Relaxed surfaces of Ca3WO6 (R-3)

Miller indices refer to the conventional cell with roughly a = 9.3 Å, c = 10.9 Å. A slab's termination, or an adsorbate's site, needn't be the most stable one. Unless it was free, the lattice is the bulk crystal's, which may come from another functional.

A (11-20) slab (18 Ca, 36 O and 6 W atoms), relaxed in r2SCAN+rVV10 with the first 23 atoms held:
60
Lattice="6.5011 0 0 -0.3862 9.0482 0 0 0 28.9457" pbc="T T F"
O 2.453 8.055 12.106
O 5.846 3.461 12.175
Ca 3.523 3.697 12.258
O 2.778 1.591 12.722
Ca 0.357 1.444 12.84
O 5.931 6.154 12.759
O 5.081 0.034 13.095
O 1.635 4.663 13.127
W 3.251 0 13.711
W -0.193 4.524 13.711
O 4.48 4.385 14.296
O 1.034 9.014 14.327
Ca 5.758 7.605 14.582
O 0.184 2.895 14.663
O 3.337 7.457 14.7
Ca 2.592 5.351 15.164
O 0.269 5.587 15.248
O 3.662 0.994 15.316
Ca 4.773 2.853 16.035
Ca 1.535 1.671 16.052
O 2.646 3.531 16.771
O 5.653 7.986 16.84
Ca 3.33 8.222 16.923
O 5.628 7.86 7.483
Ca 3.393 8.003 7.723
O 2.57 5.893 7.931
O 6.128 1.533 8.064
Ca 0.207 5.974 8.187
O 4.863 4.659 8.516
O 1.495 8.961 8.458
W -0.326 9.038 8.857
W 3.173 4.706 9.253
O 1.303 4.416 9.599
O 4.265 8.84 9.568
Ca 5.983 2.97 9.802
O 3.509 2.989 9.973
O -0.029 7.288 9.963
Ca 2.769 0.789 10.44
O 0.453 0.964 10.547
O 3.466 5.653 10.751
Ca 1.271 6.262 11.43
Ca 4.689 7.543 11.358
O 6.15 1.663 17.411
O 2.535 6.096 17.413
Ca 0.155 5.949 17.501
O 4.917 4.494 17.727
O 1.83 0.153 17.817
W 0.003 0.036 18.368
W 3.095 4.473 18.407
O 4.271 8.985 18.903
O 1.257 4.475 19.112
Ca 5.925 3.043 19.218
O -0.039 7.418 19.346
O 3.566 2.941 19.383
O 3.64 5.628 19.836
Ca 2.707 0.858 19.882
O 0.385 1.07 19.905
Ca 1.625 6.417 20.439
Ca 4.546 7.526 20.591
O 2.607 8.15 21.195

A (01-12) slab (18 Ca, 36 O and 6 W atoms), relaxed in r2SCAN+rVV10:
60
Lattice="6.5011 0 0 0 9.3295 0 0 0 27.4108" pbc="T T F"
O 3.41 3.649 7.624
O 6.393 8.293 7.59
Ca 4.593 7.02 7.79
Ca 5.716 3.671 7.9
O 5.602 1.546 8.101
O 2.537 6.25 8.192
Ca 3.363 1.519 8.518
O 4.228 8.772 9.034
W 6.159 0.013 9.057
O 1.041 4.04 9.107
W 2.84 4.671 9.127
O 4.787 5.263 9.174
O 1.447 0.61 9.262
Ca 2.361 7.885 10.018
O 3.278 3.067 10.197
O 0.062 7.811 10.226
Ca 6.495 5.564 10.659
O 5.732 0.968 10.767
O 2.424 5.644 10.752
Ca 1.134 2.302 10.896
Ca 4.402 2.331 12.04
O 6.299 3.726 12.067
O 3.133 8.344 12.108
Ca 5.564 8.496 12.212
O 2.266 1.611 12.72
O 5.464 6.211 12.655
Ca 3.143 6.12 12.876
O 4.096 4.083 13.574
W 2.671 0 13.705
O 4.501 0.606 13.747
W 5.922 4.665 13.705
O 0.842 8.724 13.663
O 1.247 5.247 13.837
Ca 2.199 3.21 14.535
O 3.076 7.719 14.691
O 6.38 3.118 14.756
Ca 6.28 0.834 15.199
O 2.21 0.985 15.302
O 5.545 5.604 15.344
Ca 0.941 6.999 15.371
Ca 4.209 7.028 16.514
O 6.112 8.362 16.643
O 2.919 3.686 16.659
Ca 5.348 3.766 16.752
O 5.28 1.518 17.185
O 2.064 6.262 17.214
Ca 2.982 1.445 17.393
O 3.896 8.719 18.149
O 0.556 4.067 18.237
W 2.502 4.659 18.284
O 4.302 5.289 18.304
O 1.114 0.557 18.377
W 5.685 9.317 18.354
Ca 1.979 7.81 18.893
O 2.805 3.079 19.219
O 6.242 7.783 19.31
Ca 6.128 5.658 19.511
Ca 0.749 2.309 19.621
O 5.451 1.036 19.821
O 1.932 5.681 19.787

A (21-34) slab (36 Ca, 72 O and 12 W atoms), relaxed in r2SCAN+rVV10:
120
Lattice="6.5011 0 0 0.3862 20.7371 0 0 0 26.1618" pbc="T T F"
O 4.432 10.249 7.638
O 5.791 12.404 7.607
O 1.652 20.396 7.604
Ca 4.525 2.887 7.698
Ca 0.324 6.542 7.713
O 2.394 6.855 7.89
Ca 3.441 12.38 7.893
O 2.497 2.068 8.002
O 6.661 8.881 7.993
O 6.393 16.742 8.033
O 4.624 0.703 8.055
O 6.243 4.364 8.082
Ca 2.581 8.993 8.156
W 6.15 10.69 8.204
O 1.515 11.121 8.2
O 3.551 14.58 8.17
Ca 6.013 14.677 8.321
W 2.802 0.21 8.394
Ca 1.581 18.003 8.352
O 3.739 19.194 8.579
Ca 6.324 0.329 9.464
Ca 4.948 17.517 9.467
O 4.152 4.015 9.668
O 5.58 6.346 9.688
O 1.257 14.184 9.745
Ca 3.215 6.176 9.798
O 2.727 16.628 9.811
W 6.003 4.473 9.959
O 5.953 10.731 9.996
W 3.097 14.792 9.978
O 2.233 0.487 10.1
O 3.479 12.804 10.133
O 6.826 18.861 10.135
O 6.429 2.604 10.162
Ca 2.259 2.844 10.188
O 3.336 8.53 10.237
O 1.325 4.941 10.346
O 4.921 15.187 10.362
Ca 5.695 8.421 10.482
Ca 1.387 12.027 10.575
O 5.499 0.102 11.65
O 4.571 18.487 11.64
Ca 4.546 11.526 11.655
Ca 6.707 14.917 11.738
O 1.014 8.106 11.781
O 5.69 4.593 11.876
O 2.435 10.529 11.898
O 2.607 14.943 11.883
W 6.382 18.982 11.977
Ca 3.613 20.597 12.038
W 2.847 8.645 12.106
Ca 2.652 17.295 12.127
O 3.168 2.251 12.218
Ca 5.56 2.297 12.34
O 3.256 6.779 12.264
O 6.489 12.636 12.291
O 6.812 17.148 12.313
O 4.686 9.167 12.424
Ca 1.129 5.792 12.538
O 1.699 19.424 12.453
Ca 4.407 5.325 13.624
O 0.85 1.949 13.738
O 4.223 12.429 13.709
Ca 6.476 8.82 13.822
O 5.611 14.705 13.849
O 2.279 4.338 13.898
O 2.368 8.866 13.944
O 5.934 19.218 13.871
Ca 3.27 14.558 14.035
W 2.689 2.471 14.056
Ca 2.309 11.256 14.124
W 6.041 12.871 14.185
O 3.1 0.588 14.264
O 6.347 6.524 14.286
O 3.314 16.91 14.278
O 4.522 3.011 14.381
Ca 5.716 16.937 14.424
O 6.538 11.014 14.512
O 1.351 13.367 14.522
Ca 1.375 20.328 14.507
Ca 4.535 19.826 15.587
Ca 6.342 2.696 15.68
O 4.211 6.175 15.816
O 1.001 16.666 15.8
O 2.2 2.586 15.925
Ca 3.277 8.273 15.973
O 5.608 8.512 16
O 5.597 12.993 16.027
O 2.443 19.05 16.028
O 3.303 10.63 16.062
O 6.084 0.386 16.166
W 6.033 6.644 16.202
W 2.825 17.062 16.183
Ca 2.321 4.941 16.364
O 3.195 15.225 16.351
O 4.665 17.669 16.417
O 6.457 4.77 16.474
O 1.384 7.101 16.494
Ca 5.713 10.787 16.698
Ca 0.974 14.337 16.695
O 2.182 12.66 17.583
W 2.734 10.906 17.768
Ca 4.341 13.851 17.81
Ca 6.41 17.177 17.84
W 5.887 0.427 17.958
Ca 2.955 2.123 18.005
O 2.371 17.274 17.992
O 4.407 20.733 17.962
O 5.794 6.753 18.08
O 0.912 10.413 18.107
O 6.03 15.112 18.129
O 5.376 2.236 18.169
O 3.039 9.049 18.159
O 3.142 4.261 18.272
Ca 2.481 19.474 18.269
Ca 5.211 4.575 18.449
O 1.104 0.868 18.524
Ca 1.011 8.229 18.464
O 4.27 11.458 18.557
O 6.632 19.45 18.555

A (12-32) slab (24 Ca, 48 O and 8 W atoms), relaxed in r2SCAN+rVV10:
80
Lattice="9.0564 0 0 -0.2772 11.3678 0 0 0 26.6918" pbc="T T F"
O 4.063 2.696 7.519
Ca 3.525 0.591 7.986
O 2.727 9.704 8.32
O 8.333 2.265 8.575
Ca 7.003 3.906 8.578
O 4.983 4.967 8.794
O 2.295 4.365 9.009
O 4.933 10.792 8.965
W 3.947 3.481 9.156
Ca 7.04 0.735 9.38
Ca 1.327 6.231 9.487
O 5.51 8.221 9.492
W 4 9.267 9.532
O 2.864 1.806 9.709
O 5.583 2.508 9.691
Ca 0.791 2.922 9.96
O 8.41 4.981 10.02
O 2.99 7.642 9.984
O 8.224 10.538 10.274
Ca 7.531 8.406 10.586
Ca 4.731 6.237 10.703
O 3.984 4.056 11.141
O 3.644 9.925 11.217
O 0.273 7.07 11.303
Ca 2.503 0.409 11.392
O 0.458 1.363 11.637
O 6.762 6.536 11.696
O 6.857 0.711 11.752
Ca 5.524 2.582 11.945
W 8.33 5.417 11.902
Ca 2.06 8.274 12.041
W 8.225 11.157 12.05
O 0.896 4.478 12.193
O 7.354 3.902 12.439
O 0.838 10.216 12.369
O 7.178 9.566 12.511
O 3.674 6.734 12.779
O 3.906 1.06 12.948
Ca 5.162 10.694 12.921
Ca 3.009 4.466 13.126
Ca 0.133 2.605 13.565
O 8.292 6.01 13.744
Ca 6.759 7.745 13.771
O 8.525 0.337 13.912
O 4.743 8.872 14.18
O 4.844 3.169 14.252
O 2.027 8.223 14.323
O 2.246 2.593 14.499
W 3.696 7.281 14.642
Ca 6.675 4.489 14.747
Ca 0.805 10.165 14.651
W 3.869 1.654 14.79
O 5.341 6.36 14.94
O 5.437 0.535 14.996
O 2.684 5.708 15.054
Ca 0.64 6.662 15.299
O 2.869 0.001 15.388
O 8.278 8.514 15.475
O 8.215 3.015 15.551
Ca 7.468 0.834 15.988
Ca 4.39 10.032 16.106
O 3.698 7.9 16.418
O 3.789 2.089 16.672
Ca 2.351 4.149 16.731
O -0.125 10.797 16.707
O 6.616 4.563 17.001
O 0.278 5.265 16.982
Ca 1.815 0.84 17.205
W 7.921 9.172 17.159
O 6.411 10.218 17.199
Ca 5.158 6.336 17.312
W 8.252 3.59 17.536
O 0.847 2.706 17.683
O 6.988 7.646 17.726
O 7.216 2.104 17.898
Ca 5.196 3.164 18.114
O 3.866 4.806 18.116
O 0.138 8.735 18.372
Ca 8.674 6.48 18.706
O 8.136 4.375 19.172

A (11-20) slab (18 Ca, 36 O and 6 W atoms), relaxed in r2SCAN+rVV10:
60
Lattice="6.5011 0 0 -0.3862 9.0482 0 0 0 28.9975" pbc="T T F"
Ca 1.455 1.807 7.792
O 2.591 3.464 8.318
O 5.655 7.982 8.32
Ca 3.405 7.957 8.665
O 2.46 6.078 8.79
O 6.135 1.604 8.867
Ca 0.211 6.01 9.016
O 1.906 0.152 9.139
O 4.846 4.784 9.292
W 0 0.001 9.837
W 3.062 4.518 9.772
O 1.195 4.523 10.469
O 4.322 8.891 10.471
Ca 5.91 3.137 10.638
O 3.552 2.96 10.822
O 0.069 7.457 10.786
Ca 2.812 0.867 11.307
O 0.511 1.094 11.319
O 3.423 5.55 11.452
Ca 1.359 6.172 12.194
Ca 4.581 7.335 12.205
O 5.856 3.48 12.942
O 2.459 8.076 12.884
Ca 3.525 3.735 13.02
O 2.788 1.603 13.519
Ca 0.352 1.452 13.604
O 5.951 6.169 13.566
O 5.086 0.031 13.89
O 1.636 4.652 13.938
W 3.251 0 14.499
W -0.193 4.524 14.499
O 4.479 4.396 15.06
O 1.029 9.017 15.108
O 0.164 2.879 15.431
Ca 5.763 7.596 15.393
O 3.327 7.445 15.479
Ca 2.59 5.314 15.977
O 3.656 0.972 16.114
O 0.259 5.568 16.055
Ca 1.534 1.714 16.792
Ca 4.756 2.876 16.803
O 2.692 3.498 17.545
O 5.604 7.954 17.679
Ca 3.303 8.181 17.69
O 6.046 1.591 18.212
O 2.562 6.088 18.175
Ca 0.205 5.911 18.359
O 1.793 0.158 18.527
O 4.92 4.525 18.529
W 0 -0.001 19.161
W 3.053 4.53 19.225
O 1.268 4.264 19.706
O 4.209 8.896 19.859
Ca 5.904 3.038 19.981
O -0.02 7.445 20.131
O 3.655 2.97 20.207
Ca 2.71 1.091 20.333
O 0.46 1.066 20.677
O 3.524 5.584 20.68
Ca 4.66 7.241 21.206

A (11-20) slab (30 Ca, 60 O and 10 W atoms), relaxed in r2SCAN+rVV10 with the first 40 atoms held:
100
Lattice="6.5011 0 0 -0.3862 9.0482 0 0 0 38.2752" pbc="T T F"
Ca 5.758 7.605 14.582
O 0.184 2.895 14.663
O 3.337 7.457 14.7
Ca 2.592 5.351 15.164
O 0.269 5.587 15.248
O 3.662 0.994 15.316
Ca 4.773 2.853 16.035
Ca 1.535 1.671 16.052
O 2.646 3.531 16.771
O 5.653 7.986 16.84
Ca 3.33 8.222 16.923
O 6.124 1.63 17.424
O 2.585 6.115 17.387
Ca 0.164 5.968 17.505
O 1.828 0.139 17.791
O 4.888 4.558 17.76
W 0 0 18.376
W 3.057 4.524 18.376
O 1.227 4.49 18.992
O 4.287 8.909 18.961
Ca 5.951 3.081 19.247
O -0.009 7.419 19.328
O 3.53 2.933 19.365
Ca 2.785 0.827 19.829
O 0.462 1.063 19.913
O 3.469 5.518 19.981
Ca 1.342 6.195 20.717
Ca 4.58 7.377 20.7
O 2.453 8.055 21.436
O 5.846 3.461 21.504
Ca 3.523 3.697 21.588
O 2.778 1.591 22.052
O 5.931 6.154 22.089
Ca 0.357 1.444 22.17
O 5.081 0.034 22.425
O 1.635 4.663 22.456
W 3.251 0 23.041
W -0.193 4.524 23.041
O 4.48 4.385 23.625
O 1.034 9.014 23.657
O 5.649 7.841 7.484
Ca 3.411 7.976 7.723
O 2.589 5.88 7.962
O 6.143 1.522 8.052
Ca 0.233 5.964 8.21
O 1.512 8.951 8.443
O 4.882 4.667 8.549
W -0.307 9.03 8.845
W 3.193 4.699 9.294
O 1.32 4.415 9.632
O 4.286 8.828 9.563
Ca 5.993 2.969 9.789
O 3.528 2.977 9.986
O 0 7.293 9.978
Ca 2.791 0.782 10.42
O 0.474 0.965 10.53
O 3.485 5.643 10.792
Ca 1.288 6.258 11.449
Ca 4.713 7.55 11.368
O 5.855 3.481 12.141
O 2.5 8.057 12.109
Ca 3.538 3.634 12.33
O 2.785 1.576 12.686
Ca 0.388 1.452 12.782
O 5.924 6.161 12.79
O 5.102 0.076 13.131
O 1.639 4.65 13.126
W -0.189 4.515 13.707
W 2.871 9.043 13.709
O 4.48 4.365 14.295
O 1.041 9.019 14.308
Ca 5.755 7.604 23.916
O 0.191 2.894 23.988
O 3.332 7.455 24.03
Ca 2.584 5.348 24.522
O 3.665 0.988 24.647
O 0.26 5.583 24.581
Ca 4.773 2.851 25.341
Ca 1.557 1.684 25.365
O 2.649 3.532 26.138
O 5.657 7.99 26.175
Ca 3.315 8.192 26.264
O 6.161 1.676 26.73
O 2.524 6.097 26.75
Ca 0.152 5.954 26.843
O 1.834 0.165 27.14
O 4.918 4.497 27.06
W 0.005 0.052 27.688
W 3.105 4.48 27.762
O 4.272 9.001 28.224
Ca 5.938 3.051 28.547
O 1.266 4.486 28.466
O -0.033 7.435 28.676
O 3.58 2.962 28.751
Ca 2.709 0.874 29.207
O 0.387 1.08 29.231
O 3.652 5.66 29.164
Ca 1.632 6.442 29.772
Ca 4.558 7.559 29.926
O 2.615 8.175 30.526

A (21-34) slab (54 Ca, 108 O and 18 W atoms), relaxed in r2SCAN+rVV10 with the first 60 atoms held:
180
Lattice="6.5011 0 0 0.3862 20.7371 0 0 0 32.2679" pbc="T T F"
Ca 4.387 5.308 13.616
Ca 6.472 8.798 13.742
O 4.287 12.376 13.718
O 0.84 1.933 13.799
O 5.653 14.687 13.813
O 2.26 4.35 13.905
O 2.392 8.84 13.926
O 5.931 19.158 13.945
Ca 3.33 14.509 13.989
W 2.671 2.473 14.099
W 6.115 12.841 14.099
Ca 2.399 11.173 14.208
O 3.083 0.595 14.292
O 6.299 6.524 14.252
O 3.337 16.843 14.271
O 4.502 3.012 14.398
O 6.577 10.995 14.384
O 1.442 13.306 14.479
Ca 5.758 16.885 14.455
Ca 1.342 20.374 14.581
Ca 4.58 19.874 15.651
Ca 6.279 2.626 15.777
O 4.094 6.205 15.753
O 5.46 8.516 15.848
O 1.034 16.499 15.834
O 2.453 18.916 15.94
O 2.199 2.668 15.962
Ca 3.137 8.338 16.024
O 5.738 12.987 15.98
W 5.922 6.67 16.134
W 2.864 17.038 16.134
Ca 2.206 5.002 16.244
O 6.106 0.353 16.288
O 3.144 10.671 16.306
O 3.276 15.161 16.328
O 6.384 4.824 16.42
O 4.695 17.578 16.434
O 1.249 7.135 16.514
Ca 5.565 10.713 16.49
Ca 1.149 14.203 16.616
Ca 4.387 13.703 17.687
O 3.901 0.033 17.789
Ca 6.472 17.192 17.813
O 5.267 2.345 17.884
O 0.84 10.328 17.87
O 5.545 6.815 18.016
O 2.26 12.745 17.976
O 2.392 17.234 17.997
Ca 2.944 2.167 18.06
W 5.729 0.499 18.169
W 2.671 10.867 18.169
O 2.951 4.5 18.342
O 6.299 14.919 18.323
Ca 2.399 19.568 18.279
O 3.083 8.989 18.363
O 1.056 0.964 18.55
Ca 5.372 4.542 18.526
O 4.502 11.407 18.469
O 6.577 19.39 18.455
Ca 0.956 8.032 18.652
O 4.439 10.243 7.614
O 5.797 12.401 7.589
Ca 4.522 2.862 7.704
Ca 0.328 6.513 7.711
O 1.631 20.39 7.656
O 2.398 6.839 7.868
Ca 3.449 12.377 7.871
O 2.492 2.052 8.018
O 6.661 8.867 7.992
O 4.62 0.692 8.11
O 6.244 4.333 8.087
Ca 2.583 8.979 8.12
O 6.389 16.754 8.053
W 6.157 10.686 8.182
O 1.522 11.109 8.165
O 3.561 14.579 8.152
Ca 6.015 14.685 8.302
W 2.792 0.202 8.431
Ca 1.573 18.017 8.381
O 3.73 19.184 8.592
Ca 6.315 0.317 9.523
Ca 4.954 17.529 9.497
O 4.15 4.002 9.668
O 5.577 6.328 9.678
O 1.27 14.18 9.715
Ca 3.216 6.164 9.781
O 2.73 16.626 9.815
W 6 4.451 9.963
O 5.963 10.732 9.973
W 3.104 14.792 9.958
O 2.233 0.479 10.138
O 3.49 12.795 10.112
O 6.429 2.591 10.194
Ca 2.262 2.837 10.215
O 3.331 8.53 10.205
O 6.825 18.857 10.193
O 1.323 4.935 10.336
O 4.928 15.186 10.342
Ca 5.701 8.414 10.432
Ca 1.407 12.017 10.55
Ca 4.544 11.511 11.626
O 5.494 0.096 11.726
O 1.018 8.102 11.746
Ca 6.723 14.941 11.696
O 4.565 18.487 11.681
O 5.689 4.588 11.876
O 2.439 10.524 11.903
O 2.62 14.929 11.865
W 6.377 18.978 12.046
W 2.854 8.637 12.073
Ca 2.649 17.295 12.132
Ca 3.596 20.6 12.091
O 3.148 2.263 12.249
O 3.255 6.772 12.229
O 6.495 12.669 12.219
O 0.319 17.136 12.343
Ca 5.557 2.3 12.391
O 4.692 9.168 12.369
Ca 1.123 5.781 12.516
O 1.688 19.423 12.512
Ca 4.22 7.558 19.752
O 4.041 14.654 19.756
O 0.651 4.172 19.899
Ca 6.287 11.039 19.877
O 5.41 16.94 19.925
O 5.348 0.671 20.049
O 2.088 6.568 20.038
O 2.194 11.077 20.019
Ca 3.079 16.782 20.135
W 2.489 4.703 20.195
Ca 2.133 13.477 20.177
W 5.853 15.098 20.222
O 2.903 2.816 20.365
O 6.154 8.751 20.392
O 3.109 19.148 20.403
O 4.324 5.238 20.522
O 6.349 13.243 20.542
Ca 0.798 1.829 20.642
O 1.164 15.59 20.587
Ca 5.507 19.136 20.572
Ca 3.936 1.323 21.718
Ca 6.143 4.926 21.836
O 4.019 8.405 21.931
O 0.801 18.891 21.926
O 2.012 4.81 22.063
Ca 3.08 10.503 22.053
O 5.415 10.748 22.074
O 3.109 12.861 22.13
O 5.405 15.22 22.074
O 1.853 0.544 22.156
O 5.881 2.608 22.295
W 5.844 8.889 22.305
W 2.625 19.285 22.31
Ca 2.126 7.176 22.487
O 2.999 17.451 22.453
O 6.267 7.012 22.589
O 1.193 9.338 22.6
O 4.459 19.897 22.553
Ca 5.528 13.022 22.745
Ca 0.774 16.548 22.771
O 1.999 14.893 23.676
W 2.55 13.138 23.837
Ca 4.156 16.06 23.887
Ca 6.215 19.392 23.966
O 3.82 2.231 24.103
W 5.687 2.654 24.086
Ca 2.759 4.361 24.147
O 2.168 19.498 24.116
O 5.599 9.007 24.181
O 2.851 11.288 24.25
O 0.723 12.648 24.158
O 5.841 17.323 24.215
O 5.183 4.473 24.276
Ca 1.893 0.963 24.397
O 2.945 6.501 24.4
Ca 5.014 6.827 24.557
Ca 0.821 10.478 24.564
O 4.097 13.687 24.612
O 6.047 0.939 24.679
O 0.903 3.097 24.654
